Relaxed surfaces of TcTi2O6 (P42/mnm)

Miller indices refer to the conventional cell with roughly a = 4.6 Å, c = 9.0 Å. A slab's termination, or an adsorbate's site, needn't be the most stable one. Unless it was free, the lattice is the bulk crystal's, which may come from another functional.

A (110) slab with CO added as an adsorbate (CO73Tc12Ti24, net moment 2 μB), relaxed in r2SCAN+U with the first 36 atoms held:
110
Lattice="9.01 0 0 0 13.063 0 0 0 23.8052" pbc="T T F"
O 7.532 6.525 6.145
O 1.474 13.059 6.142
O 1.457 6.527 6.164
O 4.495 6.526 6.182
O 4.51 13.057 6.181
O 7.549 13.056 6.167
O 0.002 2.043 7.209
O 2.909 2.004 7.191
O 6.096 2.006 7.185
Tc 4.502 3.256 7.179
O 2.908 4.512 7.188
O 6.095 4.514 7.193
O 9.003 4.477 7.211
Tc 8.984 6.526 7.223
O 2.909 8.537 7.186
O 6.096 8.536 7.189
O 9.002 8.575 7.207
Tc 4.502 9.788 7.178
O 0.002 11.008 7.21
O 2.908 11.046 7.192
O 6.095 11.044 7.186
Tc 0.026 13.058 7.224
Ti 3.009 6.524 7.273
Ti 5.956 6.526 7.269
Ti 3.053 13.056 7.266
Ti 6.001 13.057 7.272
Ti 1.501 3.26 7.54
Ti 7.502 3.261 7.54
Ti 1.502 9.79 7.539
Ti 7.503 9.794 7.539
O 4.503 6.528 8.646
O 4.498 13.058 8.645
O 1.465 6.528 8.682
O 7.563 6.528 8.677
O 1.434 13.059 8.678
O 7.533 13.059 8.681
O 1.513 3.258 9.359
O 4.501 3.259 9.399
O 7.49 3.254 9.359
O 1.531 9.786 9.358
O 4.502 9.791 9.443
O 7.473 9.789 9.358
O 2.963 1.295 10.648
O 6.03 1.298 10.649
O 2.97 5.22 10.647
O 6.038 5.222 10.643
O 9.007 5.24 10.647
Ti 1.496 6.523 10.644
O -0.001 7.808 10.645
Tc 9.007 9.791 10.631
O 8.999 11.773 10.642
Ti 7.506 13.06 10.641
O 9.001 1.278 10.65
Ti 3.11 3.261 10.653
Ti 5.893 3.26 10.653
Tc 9.007 3.259 10.654
Tc 4.504 6.524 10.651
Ti 7.511 6.526 10.661
O 2.97 7.828 10.667
O 6.035 7.829 10.66
Ti 3.107 9.79 10.683
Ti 5.897 9.794 10.683
O 2.965 11.752 10.657
O 6.031 11.752 10.662
Ti 1.491 13.057 10.665
Tc 4.498 13.058 10.651
O 1.513 3.262 11.948
O 4.502 3.259 11.907
O 7.491 3.263 11.949
O 1.501 9.796 11.926
O 7.504 9.79 11.927
O 4.503 9.79 11.974
O 7.545 0.01 12.624
O 1.444 6.506 12.623
O 7.551 6.519 12.62
O 1.439 13.058 12.617
O 4.502 0.007 12.652
O 4.503 6.506 12.652
Ti 1.503 9.77 13.748
Ti 7.51 9.814 13.748
Ti 1.505 3.26 13.769
Ti 7.506 3.26 13.77
Ti 3.02 6.527 14.019
Ti 5.968 6.523 14.029
O 2.878 8.514 14.036
O 6.131 11.063 14.037
Ti 3.065 13.054 14.041
Ti 6.014 13.05 14.008
O 0.005 2.044 14.102
O 2.913 1.999 14.112
O 6.101 2.007 14.119
Tc 4.505 3.253 14.128
O 2.912 4.509 14.122
O 6.094 4.514 14.119
O 9.008 4.477 14.101
Tc 9.006 6.526 14.08
O 6.094 8.549 14.064
O 9.009 8.571 14.085
Tc 4.507 9.783 14.134
O 0.004 11.011 14.081
O 2.919 11.029 14.067
Tc 0.02 13.057 14.081
O 1.464 6.527 15.148
O 7.532 6.54 15.142
O 4.498 6.55 15.114
O 1.484 13.044 15.15
O 4.518 13.033 15.116
O 7.552 13.055 15.143
C 4.507 9.784 16.064
O 4.51 9.788 17.205

A (110) slab with H2O added as an adsorbate (H2O73Tc12Ti24, net moment 2 μB), relaxed in r2SCAN+U with the first 36 atoms held:
111
Lattice="9.01 0 0 0 13.063 0 0 0 23.8052" pbc="T T F"
O 7.532 6.525 6.145
O 1.474 13.059 6.142
O 1.457 6.527 6.164
O 4.495 6.526 6.182
O 4.51 13.057 6.181
O 7.549 13.056 6.167
O 0.002 2.043 7.209
O 2.909 2.004 7.191
O 6.096 2.006 7.185
Tc 4.502 3.256 7.179
O 2.908 4.512 7.188
O 6.095 4.514 7.193
O 9.003 4.477 7.211
Tc 8.984 6.526 7.223
O 2.909 8.537 7.186
O 6.096 8.536 7.189
O 9.002 8.575 7.207
Tc 4.502 9.788 7.178
O 0.002 11.008 7.21
O 2.908 11.046 7.192
O 6.095 11.044 7.186
Tc 0.026 13.058 7.224
Ti 3.009 6.524 7.273
Ti 5.956 6.526 7.269
Ti 3.053 13.056 7.266
Ti 6.001 13.057 7.272
Ti 1.501 3.26 7.54
Ti 7.502 3.261 7.54
Ti 1.502 9.79 7.539
Ti 7.503 9.794 7.539
O 4.503 6.528 8.646
O 4.498 13.058 8.645
O 1.465 6.528 8.682
O 7.563 6.528 8.677
O 1.434 13.059 8.678
O 7.533 13.059 8.681
O 1.531 3.246 9.363
O 7.476 3.242 9.362
O 4.5 3.255 9.435
O 1.509 9.771 9.36
O 4.502 9.763 9.396
O 7.495 9.776 9.36
Ti 3.083 3.246 10.646
Ti 5.921 3.241 10.64
Tc 9.009 3.256 10.643
O 2.969 5.207 10.646
O 6.037 5.208 10.635
O 9.008 5.232 10.628
Ti 1.496 6.521 10.644
O 2.968 11.734 10.617
O 6.027 11.733 10.623
O 2.973 1.308 10.669
O 6.022 1.309 10.671
O 9.001 1.271 10.684
Tc 4.504 6.512 10.652
Ti 7.506 6.521 10.66
O 2.968 7.811 10.667
O 6.039 7.811 10.659
O 9.006 7.798 10.667
Ti 3.112 9.785 10.65
Ti 5.892 9.792 10.651
Tc 9.007 9.783 10.66
O 9.002 11.766 10.658
Ti 1.503 13.04 10.677
Tc 4.499 13.039 10.69
Ti 7.502 13.041 10.656
O 1.505 3.289 11.927
O 7.497 3.294 11.923
O 4.502 9.781 11.905
O 4.508 3.296 11.981
O 1.518 9.787 11.95
O 7.487 9.784 11.952
O 1.44 6.489 12.63
O 7.545 6.482 12.628
O 1.535 12.997 12.599
O 4.495 12.972 12.647
O 7.453 12.997 12.607
O 4.508 6.487 12.657
Ti 1.505 3.24 13.744
Ti 7.52 3.245 13.735
Ti 1.506 9.775 13.771
Ti 7.509 9.778 13.773
O 2.925 1.987 13.943
O 0 2.02 14.002
O 6.099 1.991 13.957
Tc 4.506 3.188 13.961
Ti 3.05 6.496 14.035
Ti 5.996 6.5 14.027
Tc 0.001 13.037 13.961
O 0.007 4.453 14.105
O 2.948 4.465 14.085
O 6.067 4.457 14.124
Tc 0.021 6.501 14.087
O 0.004 8.549 14.113
O 2.904 8.484 14.088
O 6.112 8.484 14.094
Tc 4.507 9.72 14.132
O 0.001 10.99 14.059
Ti 2.997 13.001 14.084
Ti 6.038 13.005 14.08
O 2.931 10.982 14.176
O 6.084 10.983 14.18
O 1.525 0.016 15.144
O 4.512 6.504 15.122
O 7.545 6.475 15.145
O 7.484 0.018 15.157
O 4.505 0.137 15.178
O 1.484 6.479 15.16
H 4.465 1.637 15.928
O 4.426 2.644 16.028
H 5.175 2.912 16.573
